Relaxed point defects in MoSi (P4/nmm)

Each is one defect in a periodic cell, named by the atoms that it adds and removes. Nearby atoms may have rearranged, and its site needn't be the most stable one. Unless it was free, the lattice is the bulk crystal's, which may come from another functional.

As in place of one Mo atom (AsMo31Si32), relaxed in r2SCAN:
64
Lattice="6.3619 6.3619 -5.5029 6.3619 -6.3619 -5.5029 -6.3619 -6.3619 -5.5029" pbc="T T T"
Si 3.956 -5.567 -13.097
Mo 5.567 -3.977 -11.869
Mo 2.39 -7.152 -11.825
Mo 2.39 -3.981 -11.825
Mo 0.795 -8.705 -10.176
Mo 0.795 -5.567 -10.19
Mo 3.991 -5.567 -10.194
Mo 0.795 -2.428 -10.176
Mo 4.011 -2.421 -10.197
Mo 7.157 -2.401 -10.194
As 0.795 0.795 -10.238
Mo 4.018 0.795 -10.176
Mo 7.157 0.795 -10.19
Mo 10.296 0.795 -10.176
Si -0.908 -10.225 -8.935
Si -0.807 -7.14 -8.937
Si 2.398 -7.14 -8.937
Si -0.807 -3.993 -8.937
Si 2.398 -3.993 -8.937
Si 5.578 -3.988 -8.934
Si -0.908 -0.908 -8.935
Si 2.499 -0.908 -8.935
Si 5.584 -0.807 -8.937
Si 8.731 -0.807 -8.937
Si -2.427 -8.706 -7.553
Si 0.795 -8.728 -7.594
Si 0.795 -5.567 -7.562
Si -2.427 -2.427 -7.553
Si 0.795 -2.406 -7.594
Si 4.017 -2.427 -7.553
Si 3.996 0.795 -7.594
Si 7.157 0.795 -7.562
Si -2.39 -5.567 -7.546
Si 3.981 -5.567 -7.546
Si 7.157 -2.39 -7.546
Si 7.157 3.981 -7.546
Si 0.795 0.795 -7.445
Mo -0.795 -0.795 -6.366
Mo 2.385 -0.795 -6.366
Mo 2.385 2.385 -6.366
Mo -0.79 -7.162 -6.323
Mo 2.381 -7.162 -6.323
Mo -3.985 -7.148 -6.308
Mo -3.985 -3.985 -6.308
Mo -0.79 -3.972 -6.323
Mo 2.381 -3.972 -6.323
Mo 5.576 -3.985 -6.308
Mo 5.562 -0.79 -6.323
Mo 5.562 2.381 -6.323
Mo -2.351 -2.351 -4.694
Mo 0.795 -2.371 -4.691
Mo 3.941 -2.351 -4.694
Mo 0.795 0.795 -4.68
Mo 3.961 0.795 -4.691
Mo 3.941 3.941 -4.694
Si -0.778 -3.964 -3.434
Si 2.369 -3.964 -3.434
Si -3.863 -3.863 -3.432
Si -0.784 -0.784 -3.432
Si 2.374 -0.784 -3.432
Si 2.374 2.374 -3.432
Si 0.795 0.795 -2.113
Si -2.345 -2.345 -2.05
Mo -0.786 -0.786 -0.805

As in place of one Si atom (AsMo32Si31), relaxed in r2SCAN:
64
Lattice="6.3619 6.3619 -5.5029 6.3619 -6.3619 -5.5029 -6.3619 -6.3619 -5.5029" pbc="T T T"
Si 3.96 -5.565 -13.07
Mo 2.389 -7.155 -11.816
Mo 2.389 -3.974 -11.816
Mo 5.568 -3.971 -11.827
Mo 0.799 -8.743 -10.189
Mo 0.799 -5.564 -10.192
Mo 3.983 -5.564 -10.19
Mo 0.799 -2.386 -10.189
Mo 3.988 -2.391 -10.194
Mo 7.161 -2.387 -10.19
Mo 0.799 0.797 -10.185
Mo 3.983 0.798 -10.188
Mo 7.161 0.797 -10.192
Mo 10.339 0.798 -10.189
Si -0.83 -10.298 -8.964
Si -0.83 -0.832 -8.964
Si 2.427 -0.831 -8.964
Si -0.795 -7.15 -8.942
Si 2.394 -7.15 -8.942
Si -0.795 -3.979 -8.942
Si 2.393 -3.979 -8.941
Si 5.572 -3.976 -8.936
Si 5.576 -0.797 -8.942
Si 8.747 -0.797 -8.942
Si -2.389 -8.738 -7.561
Si 0.799 -8.724 -7.568
Si -2.384 -5.565 -7.561
Si 0.799 -5.564 -7.563
Si 3.982 -5.564 -7.56
Si -2.39 -2.392 -7.561
Si 0.799 -2.404 -7.567
Si 3.987 -2.39 -7.56
Si 7.161 -2.386 -7.561
Si 4.002 0.797 -7.568
Si 7.162 0.797 -7.563
Si 7.161 3.98 -7.56
As 0.799 0.797 -7.545
Mo -3.974 -7.153 -6.31
Mo -0.792 -7.154 -6.313
Mo 2.39 -7.154 -6.313
Mo -3.974 -3.976 -6.31
Mo -0.792 -3.975 -6.313
Mo 2.39 -3.975 -6.313
Mo 5.572 -3.976 -6.31
Mo -0.794 -0.796 -6.325
Mo 2.393 -0.796 -6.325
Mo 5.572 -0.794 -6.313
Mo 2.392 2.39 -6.325
Mo 5.572 2.388 -6.313
Mo -2.374 -2.376 -4.691
Mo 0.799 -2.381 -4.687
Mo 3.973 -2.376 -4.691
Mo 0.799 0.797 -4.661
Mo 3.977 0.797 -4.687
Mo 3.973 3.971 -4.691
Si -3.935 -3.936 -3.461
Si -0.786 -3.97 -3.439
Si 2.385 -3.971 -3.439
Si -0.79 -0.792 -3.433
Si 2.388 -0.792 -3.434
Si 2.388 2.386 -3.434
Si -2.375 -2.377 -2.057
Si 0.799 0.797 -2.056
Mo -0.789 -0.791 -0.807

Cu in place of one Mo atom (CuMo31Si32), relaxed in r2SCAN:
64
Lattice="6.3619 6.3619 -5.5029 6.3619 -6.3619 -5.5029 -6.3619 -6.3619 -5.5029" pbc="T T T"
Si 3.975 -5.565 -13.087
Mo 2.392 -7.151 -11.825
Mo 2.392 -3.979 -11.825
Mo 5.571 -3.974 -11.838
Mo 0.799 -8.747 -10.201
Mo 0.799 -5.565 -10.2
Mo 3.992 -5.565 -10.193
Mo 0.799 -2.383 -10.2
Mo 3.995 -2.399 -10.193
Mo 7.161 -2.396 -10.193
Mo 3.978 0.797 -10.201
Mo 7.161 0.797 -10.2
Mo 10.341 0.797 -10.2
Cu 0.804 0.799 -10.006
Si -0.807 -10.321 -8.957
Si -0.804 -0.805 -8.958
Si 2.406 -0.811 -8.956
Si -0.794 -7.152 -8.944
Si 2.391 -7.151 -8.943
Si -0.794 -3.977 -8.944
Si 2.391 -3.978 -8.943
Si 5.579 -3.983 -8.929
Si 5.574 -0.795 -8.943
Si 8.748 -0.796 -8.943
Si -2.402 -8.726 -7.565
Si 0.798 -8.741 -7.585
Si -2.39 -5.564 -7.56
Si 0.799 -5.564 -7.573
Si 3.988 -5.564 -7.559
Si -2.402 -2.403 -7.565
Si 0.798 -2.388 -7.584
Si 4 -2.404 -7.564
Si 7.162 -2.391 -7.56
Si 3.985 0.797 -7.585
Si 7.162 0.797 -7.573
Si 0.799 0.797 -7.489
Mo -0.787 -7.158 -6.322
Mo 2.385 -7.158 -6.322
Mo -3.977 -7.149 -6.306
Mo -3.978 -3.979 -6.306
Mo -0.787 -3.971 -6.323
Mo 2.385 -3.971 -6.322
Mo 5.576 -3.979 -6.306
Mo -0.791 -0.793 -6.335
Mo 2.39 -0.793 -6.335
Mo 5.568 -0.789 -6.322
Mo 2.39 2.388 -6.335
Mo 5.568 2.383 -6.322
Mo -2.367 -2.368 -4.69
Mo 0.799 -2.371 -4.69
Mo 3.965 -2.368 -4.69
Mo 0.798 0.797 -4.683
Mo 3.967 0.797 -4.691
Mo 3.965 3.963 -4.69
Si -3.954 -3.955 -3.452
Si -0.787 -3.972 -3.44
Si 2.385 -3.972 -3.44
Si -0.783 -0.784 -3.426
Si 2.381 -0.784 -3.426
Si 2.38 2.379 -3.426
Si -2.361 -2.363 -2.061
Si 0.799 -2.376 -2.056
Si 0.799 0.797 -2.05
Mo -0.787 -0.789 -0.802

Cu in place of one Si atom (CuMo32Si31), relaxed in r2SCAN:
64
Lattice="6.3619 6.3619 -5.5029 6.3619 -6.3619 -5.5029 -6.3619 -6.3619 -5.5029" pbc="T T T"
Si 5.618 -4.028 -14.409
Si 4.006 -5.567 -13.052
Si 7.157 -2.416 -13.052
Mo 2.378 -7.158 -11.82
Mo 2.378 -3.975 -11.82
Mo 5.531 -3.94 -11.784
Mo 0.795 0.795 -10.288
Mo 0.795 -8.754 -10.19
Mo 0.795 -5.567 -10.193
Mo 3.96 -5.567 -10.193
Mo 0.795 -2.379 -10.19
Mo 3.964 -2.373 -10.195
Mo 7.157 -2.369 -10.193
Mo 3.969 0.795 -10.19
Mo 7.157 0.795 -10.193
Mo 10.345 0.795 -10.19
Si 5.567 -3.977 -8.957
Si -0.789 -7.167 -8.94
Si 2.379 -7.167 -8.94
Si -0.789 -3.966 -8.94
Si 2.379 -3.966 -8.94
Si 5.557 -0.789 -8.94
Si 8.757 -0.789 -8.94
Si -0.743 -0.743 -8.906
Si 2.334 -0.743 -8.906
Si 2.334 2.334 -8.906
Si 5.557 2.379 -8.94
Si 8.757 2.379 -8.94
Si -2.382 -8.751 -7.576
Si -2.38 -5.567 -7.578
Si 0.795 -5.567 -7.57
Si 3.971 -5.567 -7.578
Si -2.382 -2.382 -7.576
Si 3.972 -2.382 -7.576
Si 7.157 -2.38 -7.578
Cu 0.795 0.795 -7.589
Si 7.157 0.795 -7.57
Si 0.795 -2.356 -7.549
Si 3.946 0.795 -7.549
Mo -3.975 -7.159 -6.324
Mo -0.796 -7.149 -6.317
Mo 2.387 -7.149 -6.317
Mo -3.975 -3.975 -6.324
Mo -0.796 -3.984 -6.317
Mo 2.387 -3.984 -6.317
Mo 5.565 -3.975 -6.324
Mo -0.831 -0.831 -6.281
Mo 2.422 -0.831 -6.281
Mo 5.575 -0.796 -6.317
Mo 2.422 2.422 -6.281
Mo 5.575 2.387 -6.317
Mo -2.398 -2.398 -4.693
Mo 0.795 -2.402 -4.69
Mo 3.989 -2.398 -4.693
Mo 0.795 0.795 -4.74
Mo 3.993 0.795 -4.69
Mo 3.989 3.989 -4.693
Si -0.795 -0.795 -3.454
Si 2.385 -0.795 -3.454
Si 2.385 2.385 -3.454
Si -2.39 -2.39 -2.073
Si 0.795 -2.391 -2.075
Si 0.795 0.795 -2.082
Mo -0.797 -0.797 -0.821

Ag in place of one Mo atom (AgMo31Si32), relaxed in r2SCAN:
64
Lattice="6.3619 6.3619 -5.5029 6.3619 -6.3619 -5.5029 -6.3619 -6.3619 -5.5029" pbc="T T T"
Si 3.972 -5.567 -13.086
Mo 2.386 -7.152 -11.829
Mo 2.386 -3.981 -11.829
Mo 5.56 -3.969 -11.832
Mo 0.795 -8.755 -10.201
Mo 0.795 -5.567 -10.203
Mo 3.984 -5.567 -10.196
Mo 0.795 -2.378 -10.201
Mo 3.994 -2.403 -10.198
Mo 7.157 -2.393 -10.196
Mo 3.969 0.795 -10.201
Mo 7.157 0.795 -10.203
Mo 10.345 0.795 -10.201
Ag 0.795 0.795 -10.027
Si -0.865 -10.268 -8.924
Si -0.794 -7.153 -8.948
Si 2.384 -7.153 -8.948
Si -0.794 -3.981 -8.948
Si 2.384 -3.981 -8.948
Si 5.575 -3.984 -8.935
Si -0.865 -0.865 -8.924
Si 2.456 -0.865 -8.924
Si 5.571 -0.794 -8.948
Si 8.743 -0.794 -8.948
Si -2.413 -8.72 -7.564
Si 0.795 -8.743 -7.584
Si -2.389 -5.567 -7.568
Si 0.795 -5.567 -7.578
Si 3.979 -5.567 -7.568
Si -2.413 -2.413 -7.564
Si 0.795 -2.39 -7.584
Si 4.003 -2.413 -7.564
Si 7.157 -2.389 -7.568
Si 3.981 0.795 -7.584
Si 7.157 0.795 -7.578
Si 0.795 0.795 -7.41
Mo -3.972 -7.162 -6.333
Mo -0.79 -7.157 -6.327
Mo 2.381 -7.157 -6.327
Mo -3.972 -3.972 -6.333
Mo -0.79 -3.976 -6.327
Mo 2.381 -3.976 -6.327
Mo 5.562 -3.972 -6.333
Mo -0.802 -0.802 -6.33
Mo 2.393 -0.802 -6.33
Mo 5.567 -0.79 -6.327
Mo 2.393 2.393 -6.33
Mo 5.567 2.381 -6.327
Mo -2.368 -2.368 -4.696
Mo 0.795 -2.378 -4.694
Mo 3.959 -2.368 -4.696
Mo 0.795 0.795 -4.676
Mo 3.969 0.795 -4.694
Mo 3.959 3.959 -4.696
Si -0.791 -3.978 -3.445
Si 2.381 -3.978 -3.445
Si -3.906 -3.906 -3.421
Si -0.787 -0.787 -3.432
Si 2.378 -0.787 -3.432
Si 2.378 2.378 -3.432
Si -2.358 -2.358 -2.061
Si 0.795 -2.383 -2.065
Si 0.795 0.795 -2.067
Mo -0.8 -0.8 -0.83

Ag in place of one Si atom (AgMo32Si31), relaxed in r2SCAN:
64
Lattice="6.3619 6.3619 -5.5029 6.3619 -6.3619 -5.5029 -6.3619 -6.3619 -5.5029" pbc="T T T"
Si 5.573 -3.982 -14.435
Si 3.999 -5.567 -13.046
Si 7.157 -2.408 -13.046
Mo 2.372 -7.159 -11.82
Mo 2.372 -3.974 -11.82
Mo 5.498 -3.908 -11.768
Mo 0.795 -8.751 -10.187
Mo 0.795 -5.567 -10.191
Mo 3.955 -5.567 -10.19
Mo 0.795 -2.382 -10.187
Mo 3.967 -2.376 -10.197
Mo 7.157 -2.365 -10.19
Mo 3.973 0.795 -10.187
Mo 7.157 0.795 -10.191
Mo 10.342 0.795 -10.187
Si 5.571 -3.98 -8.956
Si -0.788 -7.163 -8.937
Si 2.378 -7.163 -8.937
Si -0.788 -3.971 -8.937
Si 2.378 -3.971 -8.937
Si -0.789 -0.789 -8.932
Si 2.38 -0.789 -8.932
Si 5.561 -0.788 -8.937
Si 8.753 -0.788 -8.937
Si 2.38 2.38 -8.932
Si 5.561 2.378 -8.937
Si 8.753 2.378 -8.937
Si -2.395 -8.739 -7.577
Si -2.381 -5.567 -7.579
Si 0.795 -5.567 -7.569
Si 3.971 -5.567 -7.579
Si -2.395 -2.395 -7.577
Si 3.985 -2.395 -7.577
Si 7.157 -2.381 -7.579
Ag 0.795 0.795 -7.58
Si 7.157 0.795 -7.569
Si 0.795 -2.363 -7.543
Si 3.954 0.795 -7.543
Mo -3.976 -7.157 -6.325
Mo -0.797 -7.144 -6.317
Mo 2.388 -7.144 -6.317
Mo -3.976 -3.976 -6.325
Mo -0.797 -3.99 -6.317
Mo 2.388 -3.99 -6.317
Mo 5.567 -3.976 -6.325
Mo -0.864 -0.864 -6.265
Mo 2.454 -0.864 -6.265
Mo 5.58 -0.797 -6.317
Mo 5.58 2.388 -6.317
Mo 2.454 2.454 -6.265
Mo -5.567 -5.567 -4.816
Mo -2.395 -2.395 -4.694
Mo 0.795 -2.407 -4.688
Mo 3.986 -2.395 -4.694
Mo 0.795 0.795 -4.72
Mo 3.997 0.795 -4.688
Mo 3.986 3.986 -4.694
Si -0.791 -0.791 -3.453
Si 2.382 -0.791 -3.453
Si 2.382 2.382 -3.453
Si -2.377 -2.377 -2.075
Si 0.795 -2.391 -2.076
Si 0.795 0.795 -2.088
Mo -0.795 -0.795 -0.822

Au in place of one Mo atom (AuMo31Si32), relaxed in r2SCAN:
64
Lattice="6.3619 6.3619 -5.5029 6.3619 -6.3619 -5.5029 -6.3619 -6.3619 -5.5029" pbc="T T T"
Si 3.972 -5.567 -13.083
Mo 2.384 -7.156 -11.831
Mo 2.384 -3.977 -11.831
Mo 5.558 -3.967 -11.832
Mo 0.795 -8.765 -10.199
Mo 0.795 -5.567 -10.203
Mo 3.98 -5.567 -10.197
Mo 0.795 -2.369 -10.199
Mo 3.988 -2.398 -10.197
Mo 7.157 -2.39 -10.197
Mo 3.959 0.795 -10.199
Mo 7.157 0.795 -10.203
Mo 10.355 0.795 -10.199
Au 0.795 0.795 -9.981
Si -0.871 -10.262 -8.912
Si -0.791 -7.153 -8.95
Si 2.382 -7.153 -8.95
Si -0.791 -3.98 -8.95
Si 2.382 -3.98 -8.95
Si 5.572 -3.982 -8.943
Si -0.871 -0.871 -8.912
Si 2.462 -0.871 -8.912
Si 5.571 -0.791 -8.95
Si 8.743 -0.791 -8.95
Si -2.416 -8.717 -7.563
Si 0.795 -8.743 -7.58
Si -2.389 -5.567 -7.574
Si 0.795 -5.567 -7.578
Si 3.979 -5.567 -7.574
Si -2.416 -2.416 -7.563
Si 0.795 -2.39 -7.58
Si 4.006 -2.416 -7.563
Si 7.157 -2.389 -7.574
Si 3.981 0.795 -7.58
Si 7.157 0.795 -7.578
Si 0.795 0.795 -7.397
Mo -3.98 -7.153 -6.341
Mo -0.794 -7.155 -6.328
Mo 2.385 -7.155 -6.328
Mo -3.98 -3.98 -6.341
Mo -0.794 -3.978 -6.328
Mo 2.385 -3.978 -6.328
Mo 5.571 -3.98 -6.341
Mo -0.804 -0.804 -6.329
Mo 2.395 -0.804 -6.329
Mo 5.569 -0.794 -6.328
Mo 2.395 2.395 -6.329
Mo 5.569 2.385 -6.328
Mo -2.373 -2.373 -4.694
Mo 0.795 -2.382 -4.694
Mo 3.964 -2.373 -4.694
Mo 0.795 0.795 -4.676
Mo 3.972 0.795 -4.694
Mo 3.964 3.964 -4.694
Si -0.791 -3.98 -3.447
Si 2.381 -3.98 -3.447
Si -3.9 -3.9 -3.409
Si -0.79 -0.79 -3.44
Si 2.38 -0.79 -3.44
Si 2.38 2.38 -3.44
Si -2.355 -2.355 -2.06
Si 0.795 -2.383 -2.071
Si 0.795 0.795 -2.091
Mo -0.791 -0.791 -0.839

Au in place of one Si atom (AuMo32Si31), relaxed in r2SCAN:
64
Lattice="6.3619 6.3619 -5.5029 6.3619 -6.3619 -5.5029 -6.3619 -6.3619 -5.5029" pbc="T T T"
Si 5.571 -3.974 -14.431
Si 3.982 -5.565 -13.046
Si 7.161 -2.386 -13.045
Mo 2.373 -7.16 -11.818
Mo 2.373 -3.969 -11.818
Mo 5.497 -3.9 -11.777
Mo 0.799 0.797 -10.295
Mo 0.799 -8.748 -10.18
Mo 0.799 -5.565 -10.189
Mo 3.961 -5.564 -10.193
Mo 0.799 -2.381 -10.18
Mo 3.972 -2.375 -10.196
Mo 7.161 -2.364 -10.193
Mo 3.977 0.797 -10.18
Mo 7.161 0.797 -10.189
Mo 10.344 0.797 -10.18
Si 5.578 -3.982 -8.958
Si -0.788 -7.158 -8.937
Si 2.386 -7.158 -8.937
Si -0.788 -3.971 -8.937
Si 2.386 -3.971 -8.937
Si -0.791 -0.793 -8.928
Si 2.39 -0.793 -8.928
Si 5.568 -0.789 -8.937
Si 8.754 -0.789 -8.937
Si 2.39 2.388 -8.928
Si 5.568 2.384 -8.937
Si 8.754 2.384 -8.937
Si -2.397 -8.731 -7.578
Si -2.38 -5.564 -7.577
Si 0.799 -5.564 -7.567
Si 3.979 -5.565 -7.577
Si -2.397 -2.398 -7.578
Si 3.995 -2.399 -7.578
Si 7.161 -2.382 -7.577
Au 0.799 0.798 -7.562
Si 7.161 0.797 -7.567
Si 0.799 -2.381 -7.543
Si 3.978 0.797 -7.542
Mo -3.976 -7.151 -6.321
Mo -0.796 -7.139 -6.315
Mo 2.394 -7.139 -6.315
Mo -3.976 -3.978 -6.321
Mo -0.796 -3.99 -6.315
Mo 2.394 -3.99 -6.315
Mo 5.574 -3.978 -6.321
Mo -0.865 -0.867 -6.274
Mo 2.464 -0.867 -6.274
Mo 5.587 -0.798 -6.315
Mo 5.587 2.393 -6.315
Mo 2.464 2.462 -6.275
Mo -2.39 -2.392 -4.693
Mo 0.799 -2.403 -4.69
Mo 3.988 -2.392 -4.693
Mo 0.799 0.797 -4.719
Mo 3.999 0.797 -4.69
Mo 3.989 3.987 -4.693
Si -0.784 -0.785 -3.455
Si 2.382 -0.785 -3.455
Si 2.382 2.38 -3.455
Si -2.367 -2.369 -2.075
Si 0.799 -2.385 -2.074
Si 0.799 0.797 -2.086
Mo -0.788 -0.789 -0.818

Sb in place of one Mo atom (Mo31SbSi32), relaxed in r2SCAN:
64
Lattice="6.3619 6.3619 -5.5029 6.3619 -6.3619 -5.5029 -6.3619 -6.3619 -5.5029" pbc="T T T"
Si 3.968 -5.564 -13.089
Mo 5.563 -3.967 -11.855
Mo 2.392 -7.15 -11.829
Mo 2.392 -3.979 -11.829
Mo 0.799 -8.723 -10.175
Mo 0.799 -5.565 -10.193
Mo 3.987 -5.565 -10.193
Mo 0.799 -2.406 -10.176
Mo 4.012 -2.416 -10.2
Mo 7.161 -2.391 -10.193
Sb 0.799 0.797 -10.154
Mo 4.003 0.798 -10.176
Mo 7.161 0.797 -10.193
Mo 10.319 0.797 -10.176
Si -0.945 -10.182 -8.896
Si -0.796 -7.139 -8.941
Si 2.395 -7.139 -8.942
Si -0.797 -3.99 -8.941
Si 2.395 -3.99 -8.942
Si 5.582 -3.985 -8.944
Si -0.944 -0.946 -8.896
Si 2.544 -0.946 -8.896
Si 5.587 -0.798 -8.942
Si 8.736 -0.798 -8.941
Si 0.799 -8.733 -7.586
Si -2.379 -5.565 -7.557
Si 0.799 -5.564 -7.565
Si 3.978 -5.565 -7.557
Si 0.799 -2.396 -7.586
Si 7.161 -2.381 -7.557
Si 3.993 0.797 -7.586
Si 7.161 0.797 -7.565
Si 7.161 3.976 -7.557
Si -2.432 -8.696 -7.549
Si -2.432 -2.433 -7.549
Si 4.03 -2.434 -7.55
Si 0.799 0.797 -7.397
Mo -0.798 -0.8 -6.352
Mo 2.397 -0.8 -6.352
Mo 2.397 2.395 -6.352
Mo -3.97 -7.157 -6.34
Mo -0.787 -7.157 -6.326
Mo 2.385 -7.157 -6.326
Mo -3.97 -3.972 -6.34
Mo -0.787 -3.972 -6.326
Mo 2.385 -3.972 -6.326
Mo 5.569 -3.972 -6.34
Mo 5.569 -0.788 -6.326
Mo 5.569 2.383 -6.326
Mo -2.35 -2.351 -4.697
Mo 0.799 -2.376 -4.69
Mo 3.948 -2.352 -4.697
Mo 0.799 0.797 -4.679
Mo 3.973 0.797 -4.69
Mo 3.948 3.946 -4.697
Si -0.775 -3.969 -3.439
Si 2.373 -3.969 -3.439
Si -3.819 -3.821 -3.393
Si -0.78 -0.782 -3.442
Si 2.379 -0.782 -3.441
Si 2.378 2.377 -3.441
Si 0.799 0.797 -2.123
Si -2.332 -2.334 -2.047
Mo -0.793 -0.795 -0.837

Sb in place of one Si atom (Mo32SbSi31), relaxed in r2SCAN:
64
Lattice="6.3619 6.3619 -5.5029 6.3619 -6.3619 -5.5029 -6.3619 -6.3619 -5.5029" pbc="T T T"
Si 3.96 -5.564 -13.063
Mo 2.385 -7.156 -11.817
Mo 2.385 -3.973 -11.817
Mo 5.525 -3.928 -11.795
Mo 0.799 -8.742 -10.189
Mo 0.799 -5.564 -10.19
Mo 3.975 -5.564 -10.183
Mo 0.799 -2.387 -10.189
Mo 3.989 -2.392 -10.194
Mo 7.161 -2.378 -10.183
Mo 0.799 0.797 -10.231
Mo 3.984 0.797 -10.189
Mo 7.161 0.797 -10.19
Mo 10.338 0.797 -10.189
Si -0.853 -10.274 -8.983
Si -0.853 -0.855 -8.983
Si 2.451 -0.855 -8.983
Si -0.79 -7.149 -8.94
Si 2.389 -7.149 -8.94
Si -0.79 -3.981 -8.94
Si 2.389 -3.981 -8.94
Si 5.575 -3.978 -8.936
Si 5.577 -0.792 -8.94
Si 8.745 -0.792 -8.94
Si 5.577 2.387 -8.94
Si 8.745 2.387 -8.94
Si -2.4 -8.728 -7.566
Si 0.799 -8.726 -7.56
Si -2.381 -5.564 -7.563
Si 0.799 -5.564 -7.562
Si 3.98 -5.564 -7.563
Si -2.4 -2.401 -7.566
Si 0.799 -2.403 -7.56
Si 3.998 -2.401 -7.566
Si 7.161 -2.383 -7.563
Sb 0.799 0.797 -7.567
Si 4 0.797 -7.56
Si 7.161 0.797 -7.562
Si 7.161 3.978 -7.563
Mo -3.974 -7.154 -6.318
Mo -0.792 -7.15 -6.314
Mo 2.391 -7.15 -6.314
Mo -3.974 -3.975 -6.318
Mo -0.792 -3.979 -6.314
Mo 2.391 -3.979 -6.314
Mo 5.572 -3.975 -6.318
Mo -0.837 -0.839 -6.292
Mo 2.435 -0.839 -6.292
Mo 5.576 -0.794 -6.314
Mo 2.435 2.433 -6.292
Mo 5.576 2.389 -6.314
Mo -2.373 -2.375 -4.691
Mo 0.799 -2.389 -4.68
Mo 3.972 -2.375 -4.691
Mo 0.799 0.797 -4.653
Mo 3.986 0.797 -4.68
Mo 3.972 3.97 -4.691
Si -3.91 -3.912 -3.48
Si -0.787 -0.789 -3.433
Si 2.385 -0.789 -3.433
Si 2.385 2.384 -3.433
Si -2.364 -2.366 -2.063
Si 0.799 0.797 -2.065
Mo -0.79 -0.792 -0.815

Ga in place of one Mo atom (GaMo31Si32), relaxed in r2SCAN:
64
Lattice="6.3619 6.3619 -5.5029 6.3619 -6.3619 -5.5029 -6.3619 -6.3619 -5.5029" pbc="T T T"
Si 3.971 -5.565 -13.086
Mo 2.393 -7.15 -11.825
Mo 2.393 -3.979 -11.825
Mo 5.57 -3.974 -11.846
Mo 0.799 -8.739 -10.188
Mo 0.799 -5.565 -10.194
Mo 3.993 -5.564 -10.191
Mo 0.799 -2.39 -10.188
Mo 4.004 -2.408 -10.192
Mo 7.161 -2.396 -10.191
Ga 0.799 0.798 -10.18
Mo 3.986 0.797 -10.188
Mo 7.161 0.797 -10.194
Mo 10.336 0.797 -10.188
Si -0.87 -10.257 -8.932
Si -0.796 -7.145 -8.94
Si 2.394 -7.145 -8.94
Si -0.796 -3.983 -8.94
Si 2.394 -3.984 -8.94
Si 5.582 -3.985 -8.932
Si -0.87 -0.871 -8.932
Si 2.469 -0.872 -8.932
Si 5.58 -0.798 -8.94
Si 8.742 -0.798 -8.94
Si -2.417 -8.711 -7.555
Si 0.799 -8.736 -7.583
Si -2.386 -5.564 -7.554
Si 0.799 -5.564 -7.566
Si 3.984 -5.565 -7.554
Si -2.417 -2.418 -7.555
Si 0.799 -2.393 -7.583
Si 4.015 -2.418 -7.555
Si 7.161 -2.388 -7.554
Si 3.989 0.797 -7.583
Si 7.161 0.797 -7.566
Si 7.161 3.982 -7.554
Si 0.799 0.797 -7.487
Mo -3.975 -7.153 -6.312
Mo -0.787 -7.158 -6.322
Mo 2.385 -7.158 -6.322
Mo -3.975 -3.976 -6.312
Mo -0.787 -3.971 -6.322
Mo 2.385 -3.971 -6.322
Mo 5.573 -3.976 -6.312
Mo -0.792 -0.793 -6.343
Mo 2.39 -0.793 -6.343
Mo 5.568 -0.788 -6.322
Mo 2.39 2.388 -6.343
Mo 5.568 2.383 -6.322
Mo -2.358 -2.359 -4.689
Mo 0.799 -2.371 -4.688
Mo 3.956 -2.359 -4.689
Mo 0.799 0.797 -4.688
Mo 3.968 0.797 -4.688
Mo 3.956 3.954 -4.689
Si -0.782 -3.969 -3.437
Si 2.38 -3.97 -3.437
Si -3.893 -3.895 -3.429
Si -0.78 -0.782 -3.429
Si 2.378 -0.781 -3.429
Si 2.378 2.376 -3.429
Si -2.347 -2.349 -2.052
Si 0.799 0.797 -2.076
Mo -0.789 -0.791 -0.809

Ga in place of one Si atom (GaMo32Si31), relaxed in r2SCAN:
64
Lattice="6.3619 6.3619 -5.5029 6.3619 -6.3619 -5.5029 -6.3619 -6.3619 -5.5029" pbc="T T T"
Si 3.995 -5.567 -13.06
Si 7.157 -2.405 -13.06
Mo 2.382 -7.157 -11.819
Mo 2.382 -3.976 -11.819
Mo 5.537 -3.946 -11.789
Mo 0.795 -8.75 -10.195
Mo 0.795 -5.567 -10.194
Mo 3.967 -5.567 -10.191
Mo 0.795 -2.383 -10.195
Mo 3.973 -2.383 -10.195
Mo 7.157 -2.376 -10.191
Mo 0.795 0.795 -10.237
Mo 3.973 0.795 -10.195
Mo 7.157 0.795 -10.194
Mo 10.341 0.795 -10.195
Si -0.797 -10.337 -8.944
Si -0.79 -7.16 -8.941
Si 2.38 -7.16 -8.941
Si -0.79 -3.973 -8.941
Si 2.38 -3.973 -8.941
Si 5.568 -3.978 -8.947
Si -0.797 -0.797 -8.944
Si 2.387 -0.797 -8.944
Si 5.563 -0.79 -8.941
Si 8.751 -0.79 -8.941
Si 5.563 2.38 -8.941
Si 8.751 2.38 -8.941
Si -2.389 -8.744 -7.569
Si -2.383 -5.567 -7.57
Si 0.795 -5.567 -7.567
Si 3.973 -5.567 -7.57
Si -2.389 -2.389 -7.569
Si 0.795 -2.367 -7.557
Si 3.98 -2.389 -7.569
Si 7.157 -2.383 -7.57
Ga 0.795 0.795 -7.57
Si 3.957 0.795 -7.557
Si 7.157 0.795 -7.567
Mo -3.977 -7.157 -6.32
Mo -0.795 -7.154 -6.316
Mo 2.385 -7.154 -6.316
Mo -3.977 -3.977 -6.32
Mo -0.795 -3.98 -6.316
Mo 2.385 -3.98 -6.316
Mo 5.567 -3.977 -6.32
Mo -0.825 -0.825 -6.286
Mo 2.416 -0.825 -6.286
Mo 5.57 -0.795 -6.316
Mo 2.416 2.416 -6.286
Mo 5.57 2.385 -6.316
Mo -2.388 -2.388 -4.693
Mo 0.795 -2.395 -4.688
Mo 3.979 -2.388 -4.693
Mo 0.795 0.795 -4.707
Mo 3.985 0.795 -4.688
Mo 3.979 3.979 -4.693
Si -3.975 -3.975 -3.441
Si -0.794 -0.794 -3.444
Si 2.384 -0.794 -3.444
Si 2.384 2.384 -3.444
Si -2.382 -2.382 -2.066
Si 0.795 -2.389 -2.067
Si 0.795 0.795 -2.073
Mo -0.795 -0.795 -0.817
